Relaxed point defects in Yb6Ni16Si7 (Fm-3m)

Each is one defect in a periodic cell, named by the atoms that it adds and removes. Nearby atoms may have rearranged, and its site needn't be the most stable one. Unless it was free, the lattice is the bulk crystal's, which may come from another functional.

One interstitial H atom (HNi32Si14Yb12), relaxed in r2SCAN with the lattice free:
59
Lattice="5.7998 5.7998 0 5.7998 -5.7998 0 0 0 -11.6029" pbc="T T T"
H 5.789 -5.786 -11.596
Yb 5.789 -3.374 -11.596
Si 2.889 -2.886 -11.596
Si 8.689 -2.886 -11.596
Yb 2.401 0.013 -11.596
Si 5.789 0.013 -11.596
Yb 9.176 0.013 -11.596
Yb 5.789 3.401 -11.596
Ni 4.385 -1.39 -10.197
Ni 7.192 -1.39 -10.197
Ni 4.385 1.417 -10.197
Ni 7.192 1.417 -10.197
Ni 3.787 -3.785 -9.598
Ni 7.79 -3.785 -9.598
Ni 1.99 -1.988 -9.598
Ni 9.587 -1.988 -9.598
Yb 5.789 -5.786 -9.19
Si 5.789 -2.892 -8.704
Si 2.883 0.013 -8.704
Si 8.695 0.013 -8.704
Si 5.789 2.919 -8.704
Yb 5.789 0.013 -8.242
Ni 3.796 -1.979 -7.787
Ni 7.782 -1.979 -7.787
Ni 3.796 2.006 -7.787
Ni 7.782 2.006 -7.787
Ni 4.389 -4.386 -7.209
Ni 7.189 -4.386 -7.209
Ni 1.389 -1.387 -7.209
Ni 10.188 -1.387 -7.209
Si 5.789 -5.786 -5.794
Si 2.889 -2.886 -5.794
Si 8.689 -2.886 -5.794
Yb 5.789 -2.441 -5.794
Yb 3.334 0.013 -5.794
Yb 8.244 0.013 -5.794
Yb 5.789 2.468 -5.794
Ni 4.389 -4.386 -4.38
Ni 7.189 -4.386 -4.38
Ni 1.389 -1.387 -4.38
Ni 10.188 -1.387 -4.38
Ni 3.796 -1.979 -3.801
Ni 7.782 -1.979 -3.801
Ni 3.796 2.006 -3.801
Ni 7.782 2.006 -3.801
Yb 5.789 0.013 -3.347
Si 5.789 -2.892 -2.884
Si 2.883 0.013 -2.884
Si 8.695 0.013 -2.884
Si 5.789 2.919 -2.884
Yb 5.789 -5.786 -2.398
Ni 3.787 -3.785 -1.991
Ni 7.79 -3.785 -1.991
Ni 1.99 -1.988 -1.991
Ni 9.587 -1.988 -1.991
Ni 4.385 -1.39 -1.391
Ni 7.192 -1.39 -1.391
Ni 4.385 1.417 -1.391
Ni 7.192 1.417 -1.391
